Relaxed structures from a DFT study of interstitial Ge at the 90° Shockley partial in Ge (Fd-3m)

They can include metastable forms and reference structures, such as a clean host or a free molecule. Learned potentials proposed many of the starting structures, and made any amorphous part.

The defect in the dipole's cell (Ge577), relaxed in r2SCAN:
577
Lattice="19.6782 -19.7375 0.0104 21.9969 19.7375 -0.0297 0 0 16.0607" pbc="T T T"
Ge 20.524 -16.852 0.034
Ge 22.801 -16.013 0.024
Ge 15.744 -13.558 0.024
Ge 22.704 -13.556 0.015
Ge 18.061 -12.731 0.022
Ge 24.981 -12.691 0.008
Ge 11.004 -10.285 0.026
Ge 18.023 -10.265 0.014
Ge 24.95 -10.249 0.001
Ge 20.345 -9.447 0.008
Ge 20.371 -6.985 0.006
Ge 15.729 -6.156 0.003
Ge 22.695 -6.162 -0.002
Ge 29.574 -6.192 0.007
Ge 8.61 -6.144 0.012
Ge 36.325 -3.792 -0.002
Ge 8.527 -3.668 0.001
Ge 15.829 -3.687 0.001
Ge 22.797 -3.7 -0.005
Ge 29.607 -3.747 0.011
Ge 3.832 -2.879 0.03
Ge 18.2 -2.876 -0.003
Ge 18.518 -0.423 0.003
Ge 38.363 -0.431 0.003
Ge 7.677 2.917 -0.003
Ge 21.149 2.875 -0.007
Ge 14.359 3.021 0.012
Ge 30.622 3.582 0.017
Ge 23.498 3.703 -0.011
Ge 37.839 3.714 0.013
Ge 16.661 3.769 -0.004
Ge 30.651 6.088 0.006
Ge 16.721 6.205 -0.003
Ge 23.608 6.165 -0.008
Ge 19.024 7.018 -0.01
Ge 25.952 6.972 -0.008
Ge 32.994 6.952 0.008
Ge 25.981 9.442 -0.006
Ge 19.042 9.468 -0.008
Ge 14.458 10.258 0.012
Ge 21.35 10.281 -0.008
Ge 28.315 10.257 0.005
Ge 14.431 12.69 0.043
Ge 21.314 12.737 -0.003
Ge 28.288 12.737 -0.004
Ge 16.718 13.513 -0.009
Ge 23.62 13.562 -0.006
Ge 23.525 16.021 -0.001
Ge 18.898 16.836 0.002
Ge 31.917 -2.981 0.139
Ge 3.525 -0.413 0.105
Ge 1.174 0.422 0.075
Ge 7.953 0.448 0.077
Ge 36.066 0.395 0.142
Ge 35.537 2.828 0.059
Ge 13.924 0.644 0.272
Ge 32.467 -0.637 0.668
Ge 11.606 0.649 1.304
Ge 34.737 -0.639 1.847
Ge 11.046 3.002 1.84
Ge 12.196 -6.08 1.946
Ge 12.232 -3.575 1.876
Ge 28.769 -0.448 1.924
Ge 24.33 0.408 1.925
Ge 8.719 7.065 1.935
Ge 17.058 -16.856 2.037
Ge 19.35 -16.012 2.037
Ge 19.24 -13.555 2.026
Ge 26.128 -13.528 2
Ge 14.505 -12.792 2.027
Ge 21.542 -12.73 2.019
Ge 14.501 -10.295 2.015
Ge 21.503 -10.273 2.012
Ge 28.376 -10.252 1.977
Ge 16.839 -9.461 2.022
Ge 30.689 -9.5 1.994
Ge 9.835 -9.429 2.032
Ge 23.806 -9.439 2.009
Ge 30.678 -7.083 1.996
Ge 16.872 -6.981 2.022
Ge 23.829 -6.987 2.004
Ge 9.841 -6.922 2.017
Ge 19.216 -6.168 2.014
Ge 26.138 -6.17 1.993
Ge 5.035 -3.691 2.042
Ge 19.319 -3.7 2.015
Ge 26.225 -3.717 1.991
Ge 35.211 -3.024 2.027
Ge 21.666 -2.872 1.999
Ge 28.536 -2.912 2.021
Ge 7.357 -2.828 2.049
Ge 14.676 -2.814 1.986
Ge 21.958 -0.417 1.981
Ge 17.489 0.428 2.033
Ge 39.396 0.418 2.024
Ge 4.276 2.885 2.024
Ge 17.717 2.885 2.009
Ge 24.653 2.86 1.983
Ge 34.166 3.544 2.025
Ge 27.049 3.644 1.976
Ge 20.037 3.713 2.002
Ge 6.518 3.768 1.984
Ge 13.275 3.898 1.993
Ge 27.127 6.126 1.989
Ge 34.156 6.063 2.008
Ge 20.143 6.171 2
Ge 13.301 6.303 2.004
Ge 29.488 6.923 2.028
Ge 15.61 7.035 2.006
Ge 22.465 6.995 2
Ge 29.505 9.428 2.011
Ge 15.612 9.461 2.015
Ge 22.498 9.457 2.003
Ge 17.903 10.284 2.007
Ge 24.82 10.278 2.001
Ge 17.864 12.726 2.011
Ge 24.794 12.745 2.005
Ge 20.151 13.556 2.006
Ge 27.115 13.577 2.006
Ge 20.051 16.006 2.007
Ge 22.332 16.845 2.005
Ge 22.04 19.309 2.03
Ge 32.966 -6.294 2.088
Ge 32.95 -3.876 2.137
Ge 15.177 -0.383 2.082
Ge 4.689 0.435 2.109
Ge 31.7 2.766 2.097
Ge 7.097 -0.356 2.207
Ge 31.055 0.36 2.353
Ge 11.743 -0.356 3.608
Ge 11.13 -2.764 3.912
Ge 27.65 0.377 3.921
Ge 35.753 0.359 3.87
Ge 9.893 3.851 3.862
Ge 9.875 6.273 3.918
Ge 20.523 -16.852 4.042
Ge 22.799 -16.01 4.038
Ge 15.729 -13.582 4.028
Ge 22.694 -13.56 4.026
Ge 18.049 -12.749 4.029
Ge 24.98 -12.73 4.017
Ge 11.003 -10.296 4.033
Ge 18.02 -10.282 4.024
Ge 24.936 -10.287 4.012
Ge 20.341 -9.46 4.019
Ge 27.228 -9.471 3.991
Ge 13.333 -9.426 4.013
Ge 20.37 -6.998 4.015
Ge 27.225 -7.044 3.999
Ge 13.349 -6.921 3.988
Ge 29.534 -6.317 3.997
Ge 22.689 -6.167 4.009
Ge 8.682 -6.056 4.037
Ge 15.711 -6.128 4.027
Ge 29.555 -3.913 4.002
Ge 22.787 -3.709 4.001
Ge 15.785 -3.646 4.033
Ge 8.671 -3.535 4.029
Ge 3.8 -2.89 4.04
Ge 18.179 -2.861 4.025
Ge 25.105 -2.886 3.99
Ge 25.336 -0.429 3.972
Ge 38.172 -0.436 3.957
Ge 1.157 0.423 4.04
Ge 20.866 0.421 4.024
Ge 28.154 2.81 4.023
Ge 35.487 2.827 3.994
Ge 14.295 2.91 3.978
Ge 21.16 2.876 4.006
Ge 7.629 3.014 4.017
Ge 16.607 3.715 4.013
Ge 23.509 3.699 3.992
Ge 37.812 3.686 3.998
Ge 16.698 6.168 4.014
Ge 23.62 6.166 4.001
Ge 32.993 6.934 4.021
Ge 19.007 6.989 4.009
Ge 25.966 6.978 3.997
Ge 12.162 7.068 4.009
Ge 19.034 9.441 4.011
Ge 12.152 9.484 4.012
Ge 26.001 9.458 4.003
Ge 14.466 10.235 4.031
Ge 21.338 10.271 4.012
Ge 28.339 10.294 4.012
Ge 21.303 12.729 4.014
Ge 28.337 12.79 4.008
Ge 16.712 13.523 4.028
Ge 23.607 13.552 4.011
Ge 23.502 16.009 4.011
Ge 18.888 16.848 4.01
Ge 36.32 -3.774 4.058
Ge 31.785 -3.018 4.141
Ge 3.484 -0.425 4.053
Ge 18.495 -0.407 4.08
Ge 14.036 0.448 4.061
Ge 30.595 3.586 4.125
Ge 30.639 6.088 4.07
Ge 14.447 12.652 4.059
Ge 8.061 0.626 4.308
Ge 31.204 -0.662 4.61
Ge 10.367 0.641 5.348
Ge 28.912 -0.662 5.719
Ge 34.864 -0.442 5.946
Ge 10.928 2.982 5.872
Ge 17.024 -16.864 6.039
Ge 19.327 -16.029 6.043
Ge 19.225 -13.569 6.04
Ge 26.125 -13.514 6.038
Ge 14.552 -12.74 6.033
Ge 21.529 -12.744 6.035
Ge 14.525 -10.262 6.017
Ge 21.489 -10.287 6.029
Ge 28.381 -10.266 5.993
Ge 23.791 -9.462 6.019
Ge 30.681 -9.471 6.026
Ge 9.837 -9.448 6.046
Ge 16.859 -9.446 6.028
Ge 30.668 -7.053 6.028
Ge 16.888 -6.976 6.023
Ge 23.805 -7.014 6.017
Ge 9.843 -6.94 6.041
Ge 19.229 -6.166 6.022
Ge 26.109 -6.212 6.006
Ge 12.19 -6.09 6.013
Ge 26.156 -3.775 5.999
Ge 5.018 -3.713 6.034
Ge 19.336 -3.704 6.019
Ge 12.22 -3.587 5.987
Ge 28.456 -3.038 5.975
Ge 21.681 -2.873 6.014
Ge 35.145 -2.91 6.034
Ge 7.319 -2.824 6.025
Ge 21.974 -0.42 6.025
Ge 24.306 0.422 6
Ge 39.337 0.407 5.972
Ge 4.279 2.897 6.033
Ge 17.704 2.877 6.024
Ge 24.626 2.875 6.011
Ge 13.236 3.744 5.996
Ge 20.036 3.702 6.014
Ge 26.997 3.683 6.006
Ge 34.303 3.674 6.026
Ge 6.527 3.79 6.044
Ge 34.227 6.147 6.021
Ge 13.269 6.189 6.002
Ge 20.141 6.165 6.017
Ge 27.109 6.153 6.017
Ge 8.733 7.041 5.952
Ge 15.575 6.991 6.024
Ge 22.467 6.984 6.012
Ge 29.463 6.964 6.047
Ge 15.592 9.43 6.039
Ge 22.498 9.446 6.015
Ge 29.496 9.451 6.029
Ge 17.891 10.255 6.021
Ge 24.82 10.264 6.014
Ge 17.86 12.699 6.024
Ge 24.789 12.731 6.014
Ge 20.142 13.558 6.019
Ge 27.107 13.558 6.015
Ge 20.048 16.017 6.02
Ge 22.333 16.851 6.019
Ge 22.032 19.318 6.005
Ge 32.97 -6.282 6.063
Ge 32.934 -3.867 6.1
Ge 14.631 -2.813 6.067
Ge 6.812 -0.386 6.135
Ge 4.512 0.431 6.078
Ge 17.319 0.432 6.092
Ge 31.972 2.813 6.102
Ge 14.893 -0.344 6.201
Ge 32.555 0.393 6.289
Ge 10.233 -0.39 7.625
Ge 27.933 0.332 7.82
Ge 10.851 -2.803 7.919
Ge 25.507 -0.436 7.94
Ge 36.019 0.419 7.88
Ge 9.893 3.842 7.912
Ge 22.794 -16.02 8.047
Ge 15.741 -13.555 8.048
Ge 22.695 -13.564 8.042
Ge 18.059 -12.732 8.049
Ge 24.972 -12.702 8.036
Ge 18.023 -10.265 8.042
Ge 24.936 -10.264 8.03
Ge 13.344 -9.455 8.029
Ge 27.234 -9.456 8.001
Ge 20.344 -9.448 8.038
Ge 13.375 -6.966 8.003
Ge 20.371 -6.986 8.035
Ge 27.238 -7.025 8.014
Ge 15.729 -6.158 8.033
Ge 22.694 -6.164 8.028
Ge 29.538 -6.244 8.031
Ge 8.611 -6.145 8.045
Ge 29.532 -3.818 8.019
Ge 36.292 -3.772 8.025
Ge 8.529 -3.669 8.034
Ge 15.831 -3.688 8.032
Ge 22.796 -3.702 8.026
Ge 18.203 -2.877 8.028
Ge 25.127 -2.881 8.012
Ge 18.519 -0.424 8.035
Ge 38.311 -0.443 8.012
Ge 20.853 0.42 8.014
Ge 28.196 2.801 7.966
Ge 35.537 2.839 8.023
Ge 7.677 2.917 8.028
Ge 21.15 2.873 8.026
Ge 14.36 3.022 8.045
Ge 30.603 3.583 8.04
Ge 23.498 3.702 8.023
Ge 37.839 3.72 8.024
Ge 16.662 3.769 8.03
Ge 30.65 6.084 8.035
Ge 16.721 6.206 8.033
Ge 23.609 6.163 8.025
Ge 9.866 6.263 7.963
Ge 33.005 6.919 8.038
Ge 12.165 7.037 8.004
Ge 19.025 7.015 8.026
Ge 25.952 6.972 8.028
Ge 25.982 9.442 8.028
Ge 12.156 9.457 8.009
Ge 19.043 9.464 8.032
Ge 14.454 10.259 8.044
Ge 21.349 10.283 8.022
Ge 28.315 10.257 8.041
Ge 21.313 12.74 8.022
Ge 28.289 12.736 8.03
Ge 16.704 13.526 8.018
Ge 23.618 13.564 8.023
Ge 23.523 16.025 8.023
Ge 18.876 16.83 8.026
Ge 20.515 -16.856 8.05
Ge 11.01 -10.306 8.057
Ge 31.818 -3.078 8.11
Ge 3.83 -2.878 8.056
Ge 3.504 -0.414 8.12
Ge 1.142 0.417 8.073
Ge 7.955 0.449 8.108
Ge 14.421 12.691 8.073
Ge 13.925 0.645 8.303
Ge 32.292 -0.735 8.449
Ge 11.607 0.651 9.336
Ge 34.529 -0.638 9.442
Ge 12.232 -3.578 9.907
Ge 11.046 3.004 9.871
Ge 17.066 -16.842 10.046
Ge 26.126 -13.529 10.029
Ge 21.543 -12.73 10.048
Ge 14.503 -10.295 10.045
Ge 21.502 -10.273 10.042
Ge 28.373 -10.252 10.007
Ge 30.687 -9.498 10.025
Ge 23.804 -9.442 10.04
Ge 30.671 -7.081 10.027
Ge 23.825 -6.991 10.036
Ge 9.843 -6.93 10.047
Ge 19.218 -6.167 10.045
Ge 26.133 -6.18 10.025
Ge 12.196 -6.084 9.976
Ge 19.323 -3.7 10.047
Ge 26.217 -3.728 10.024
Ge 21.672 -2.873 10.032
Ge 28.528 -2.94 10.047
Ge 35.151 -2.94 10.017
Ge 14.676 -2.815 10.017
Ge 28.772 -0.482 9.958
Ge 21.966 -0.418 10.013
Ge 24.341 0.404 9.958
Ge 39.387 0.434 10.012
Ge 17.718 2.884 10.041
Ge 24.657 2.858 10.016
Ge 27.054 3.638 10.007
Ge 20.039 3.711 10.035
Ge 6.513 3.767 10.013
Ge 13.274 3.901 10.025
Ge 34.176 6.028 10.047
Ge 27.131 6.121 10.021
Ge 20.144 6.169 10.033
Ge 13.3 6.307 10.036
Ge 15.608 7.042 10.039
Ge 22.465 6.997 10.031
Ge 8.717 7.065 9.966
Ge 29.508 9.419 10.045
Ge 15.608 9.471 10.049
Ge 22.498 9.459 10.033
Ge 17.897 10.298 10.038
Ge 24.82 10.28 10.032
Ge 17.853 12.746 10.039
Ge 24.793 12.748 10.034
Ge 20.149 13.555 10.03
Ge 27.114 13.58 10.036
Ge 20.054 16.004 10.024
Ge 22.331 16.849 10.028
Ge 22.03 19.314 10.039
Ge 19.359 -16.009 10.06
Ge 19.242 -13.551 10.055
Ge 14.513 -12.793 10.058
Ge 16.843 -9.46 10.053
Ge 9.839 -9.442 10.062
Ge 16.873 -6.981 10.052
Ge 32.953 -6.27 10.112
Ge 32.91 -3.846 10.144
Ge 5.033 -3.689 10.07
Ge 7.355 -2.827 10.078
Ge 15.177 -0.384 10.113
Ge 4.674 0.434 10.128
Ge 17.489 0.426 10.064
Ge 31.708 2.74 10.1
Ge 4.269 2.885 10.05
Ge 34.202 3.469 10.055
Ge 29.495 6.912 10.063
Ge 7.088 -0.355 10.232
Ge 31.082 0.31 10.337
Ge 33.919 0.709 11.358
Ge 11.742 -0.356 11.638
Ge 11.129 -2.764 11.941
Ge 9.891 3.856 11.893
Ge 9.876 6.279 11.949
Ge 24.981 -12.728 12.047
Ge 24.939 -10.285 12.043
Ge 27.231 -9.468 12.023
Ge 13.335 -9.43 12.044
Ge 20.376 -6.991 12.048
Ge 27.229 -7.041 12.032
Ge 13.349 -6.924 12.019
Ge 29.538 -6.309 12.033
Ge 22.694 -6.163 12.043
Ge 29.561 -3.905 12.041
Ge 22.795 -3.707 12.037
Ge 25.116 -2.887 12.028
Ge 38.361 -0.456 12.029
Ge 25.349 -0.431 12.006
Ge 27.668 0.366 11.952
Ge 28.168 2.798 12.05
Ge 14.295 2.91 12.008
Ge 21.163 2.874 12.037
Ge 7.626 3.017 12.047
Ge 16.606 3.716 12.043
Ge 23.513 3.699 12.023
Ge 37.891 3.729 12.028
Ge 16.698 6.17 12.044
Ge 23.622 6.167 12.03
Ge 19.006 6.993 12.038
Ge 25.968 6.978 12.025
Ge 12.163 7.077 12.041
Ge 19.032 9.446 12.038
Ge 12.154 9.497 12.045
Ge 26.001 9.458 12.032
Ge 21.337 10.274 12.04
Ge 28.34 10.292 12.041
Ge 21.303 12.731 12.041
Ge 28.337 12.79 12.037
Ge 16.701 13.584 12.042
Ge 23.606 13.555 12.039
Ge 23.502 16.013 12.038
Ge 18.916 16.826 12.042
Ge 20.52 -16.85 12.074
Ge 22.798 -16.009 12.068
Ge 22.695 -13.558 12.057
Ge 15.756 -13.549 12.06
Ge 18.073 -12.729 12.064
Ge 11.008 -10.311 12.063
Ge 18.032 -10.267 12.056
Ge 20.351 -9.45 12.051
Ge 8.681 -6.057 12.064
Ge 15.711 -6.13 12.058
Ge 36.303 -3.688 12.057
Ge 15.785 -3.647 12.063
Ge 8.669 -3.535 12.057
Ge 3.799 -2.887 12.068
Ge 18.179 -2.862 12.055
Ge 3.479 -0.422 12.076
Ge 18.496 -0.408 12.11
Ge 1.151 0.424 12.062
Ge 14.035 0.448 12.091
Ge 20.867 0.419 12.054
Ge 35.571 2.883 12.148
Ge 30.653 6.059 12.101
Ge 33.005 6.913 12.055
Ge 14.465 10.263 12.061
Ge 14.442 12.69 12.088
Ge 31.792 -3.007 12.186
Ge 30.621 3.545 12.154
Ge 36.109 0.445 12.33
Ge 8.054 0.629 12.335
Ge 31.258 -0.646 12.697
Ge 10.363 0.641 13.374
Ge 28.927 -0.646 13.769
Ge 10.926 2.983 13.9
Ge 14.529 -10.258 14.05
Ge 28.388 -10.255 14.026
Ge 26.12 -6.204 14.04
Ge 12.19 -6.091 14.042
Ge 26.178 -3.768 14.038
Ge 12.218 -3.587 14.016
Ge 28.482 -3.021 14.023
Ge 21.682 -2.872 14.045
Ge 24.307 0.423 14.028
Ge 39.432 0.424 14.046
Ge 24.633 2.875 14.04
Ge 13.235 3.745 14.025
Ge 20.035 3.703 14.042
Ge 27.009 3.681 14.033
Ge 13.269 6.191 14.031
Ge 20.141 6.166 14.044
Ge 27.112 6.151 14.042
Ge 8.736 7.049 13.984
Ge 22.467 6.986 14.04
Ge 22.497 9.448 14.043
Ge 17.888 10.271 14.04
Ge 24.82 10.265 14.042
Ge 17.855 12.721 14.035
Ge 24.788 12.733 14.042
Ge 27.106 13.56 14.043
Ge 17.046 -16.857 14.088
Ge 19.343 -16.02 14.086
Ge 19.237 -13.56 14.076
Ge 26.127 -13.509 14.069
Ge 14.563 -12.735 14.07
Ge 21.539 -12.737 14.068
Ge 21.496 -10.28 14.062
Ge 23.798 -9.455 14.051
Ge 30.688 -9.454 14.06
Ge 9.836 -9.446 14.07
Ge 16.862 -9.442 14.06
Ge 16.889 -6.974 14.054
Ge 23.814 -7.008 14.05
Ge 30.683 -7.032 14.065
Ge 9.842 -6.939 14.067
Ge 19.23 -6.164 14.053
Ge 32.981 -6.245 14.107
Ge 5.015 -3.711 14.064
Ge 19.336 -3.703 14.05
Ge 35.183 -2.888 14.089
Ge 7.317 -2.823 14.054
Ge 14.63 -2.813 14.096
Ge 21.975 -0.42 14.054
Ge 4.506 0.432 14.108
Ge 17.318 0.432 14.12
Ge 32.002 2.788 14.15
Ge 4.277 2.9 14.065
Ge 17.705 2.876 14.052
Ge 34.311 3.694 14.121
Ge 6.526 3.794 14.076
Ge 34.234 6.162 14.076
Ge 15.574 6.997 14.051
Ge 29.469 6.953 14.071
Ge 15.592 9.439 14.064
Ge 29.498 9.445 14.055
Ge 20.148 13.553 14.051
Ge 20.063 16.007 14.059
Ge 22.345 16.852 14.054
Ge 22.094 19.323 14.069
Ge 32.959 -3.818 14.155
Ge 6.808 -0.384 14.163
Ge 34.994 -0.419 14.247
Ge 14.893 -0.345 14.23
Ge 32.657 0.384 14.441
Ge 10.23 -0.389 15.652
Ge 10.85 -2.802 15.948
Ge 27.921 0.346 15.852
Ge 9.893 3.842 15.941
Ge 27.251 -9.432 16.034
Ge 13.375 -6.963 16.034
Ge 27.267 -6.993 16.047
Ge 25.129 -2.877 16.042
Ge 25.501 -0.432 15.97
Ge 20.85 0.422 16.041
Ge 28.206 2.811 16.001
Ge 9.868 6.263 15.993
Ge 12.166 7.037 16.033
Ge 12.159 9.458 16.038
Ge 13.344 -9.451 16.059
